Relaxed surfaces of Mg5SbSi (P4/mmm)

Miller indices refer to the conventional cell with roughly a = 4.5 Å, c = 7.7 Å. A slab's termination, or an adsorbate's site, needn't be the most stable one. Unless it was free, the lattice is the bulk crystal's, which may come from another functional.

A (001) slab (20 Mg, 4 Sb and 4 Si atoms), relaxed in r2SCAN with the first 10 atoms held:
28
Lattice="6.2653 0 0 0 6.2653 0 0 0 27.9089" pbc="T T F"
Mg 0 0 12.78
Sb 3.133 0 12.78
Sb 0 3.133 12.78
Mg 3.133 3.133 12.78
Mg 1.566 1.566 15.129
Mg 4.699 1.566 15.129
Mg 1.566 4.699 15.129
Mg 4.699 4.699 15.129
Si 0 0 16.764
Si 3.133 3.133 16.764
Mg 2.047 1.086 7.295
Mg 5.18 2.047 7.295
Mg 1.086 4.218 7.295
Mg 4.218 5.18 7.295
Si 0 0 8.775
Si 3.133 3.133 8.775
Mg 4.318 1.186 10.262
Mg 1.186 1.947 10.262
Mg 5.08 4.318 10.262
Mg 1.947 5.08 10.262
Mg 1.565 1.568 18.332
Mg 4.698 1.565 18.332
Mg 1.568 4.7 18.332
Mg 4.7 4.698 18.332
Sb 3.133 0 20.346
Sb 0 3.133 20.346
Mg 0 0 20.575
Mg 3.133 3.133 20.575

A (112) slab (25 Mg, 5 Sb and 5 Si atoms), relaxed in r2SCAN:
35
Lattice="6.2653 0 0 0 10.1371 0 0 0 24.6121" pbc="T T F"
Mg 1.483 3.833 7.187
Mg 4.783 3.833 7.187
Mg 0 6.66 7.205
Mg 1.502 9.455 7.467
Mg 4.764 9.455 7.467
Si 3.133 1.679 7.556
Sb 3.133 6.643 7.645
Mg 1.543 1.661 9.685
Mg 4.722 1.661 9.685
Mg 3.133 4.473 9.862
Si 0 9.558 9.916
Sb 0 4.498 10.044
Mg 1.537 7.287 10.046
Mg 4.729 7.287 10.046
Mg 1.57 9.703 12.103
Mg 4.695 9.703 12.103
Mg 0 2.393 12.306
Sb 3.133 2.393 12.306
Si 3.133 7.461 12.306
Mg 1.57 5.219 12.509
Mg 4.695 5.219 12.509
Sb 0 0.287 14.568
Mg 1.537 7.635 14.566
Mg 4.729 7.635 14.566
Si 0 5.364 14.696
Mg 3.133 0.312 14.75
Mg 1.543 3.124 14.927
Mg 4.722 3.124 14.927
Sb 3.133 8.279 16.967
Si 3.133 3.106 17.056
Mg 1.502 5.467 17.146
Mg 4.764 5.467 17.146
Mg 1.483 0.952 17.425
Mg 4.783 0.952 17.425
Mg 0 8.263 17.407

A (113) slab (60 Mg, 12 Sb and 12 Si atoms), relaxed in r2SCAN:
84
Lattice="6.2653 0 0 0 24.6438 0 0 0 26.4762" pbc="T T F"
Mg 0 0.936 7.473
Sb 3.133 0.859 7.611
Mg 1.583 15.655 7.796
Mg 4.682 15.655 7.796
Mg 1.497 3.449 7.971
Mg 4.768 3.449 7.971
Mg 1.47 7.651 8.506
Mg 4.795 7.651 8.506
Mg 1.663 20.04 8.468
Mg 4.602 20.04 8.468
Si 3.133 5.579 8.63
Si 0 17.976 8.577
Mg 3.133 22.728 8.784
Mg 0 10.249 9.025
Sb 3.133 10.161 9.426
Sb 0 22.685 9.416
Mg 1.467 12.883 9.651
Mg 4.798 12.883 9.651
Mg 1.588 0.64 10.095
Mg 4.678 0.64 10.095
Si 3.133 15.01 10.138
Si 0 2.818 10.384
Mg 1.618 17.256 10.533
Mg 4.647 17.256 10.533
Mg 1.529 5.041 10.673
Mg 4.736 5.041 10.673
Mg 0 19.896 11.095
Mg 3.133 7.702 11.294
Sb 3.133 20.049 11.37
Sb 0 7.758 11.486
Mg 1.606 22.654 11.916
Mg 4.659 22.654 11.916
Mg 1.56 10.392 11.952
Mg 4.706 10.392 11.952
Si 3.133 0.272 12.341
Si 0 12.588 12.266
Mg 1.601 14.725 12.362
Mg 4.664 14.725 12.362
Mg 1.567 2.512 12.575
Mg 4.698 2.512 12.575
Mg 3.133 17.411 13.159
Sb 0 17.459 13.194
Mg 0 5.219 13.317
Sb 3.133 5.171 13.282
Mg 1.566 20.118 13.901
Mg 4.7 20.118 13.901
Mg 1.532 7.905 14.115
Mg 4.734 7.905 14.115
Si 0 22.358 14.136
Si 3.133 10.042 14.21
Mg 1.573 12.238 14.524
Mg 4.692 12.238 14.524
Mg 1.526 24.62 14.561
Mg 4.739 24.62 14.561
Sb 3.133 14.872 14.99
Sb 0 2.581 15.107
Mg 0 14.928 15.182
Mg 3.133 2.734 15.381
Mg 1.603 17.589 15.803
Mg 4.662 17.589 15.803
Mg 1.515 5.374 15.943
Mg 4.751 5.374 15.943
Si 3.133 19.812 16.092
Si 0 7.62 16.338
Mg 1.545 21.989 16.381
Mg 4.72 21.989 16.381
Mg 1.665 9.747 16.826
Mg 4.6 9.747 16.826
Sb 0 12.469 17.051
Sb 3.133 24.589 17.061
Mg 3.133 12.381 17.451
Mg 0 24.546 17.692
Si 0 17.051 17.846
Si 3.133 4.654 17.9
Mg 1.469 2.59 18.008
Mg 4.796 2.59 18.008
Mg 1.663 14.979 17.97
Mg 4.603 14.979 17.97
Mg 1.636 19.181 18.505
Mg 4.63 19.181 18.505
Mg 1.549 6.975 18.68
Mg 4.716 6.975 18.68
Sb 0 21.771 18.866
Mg 3.133 21.694 19.003
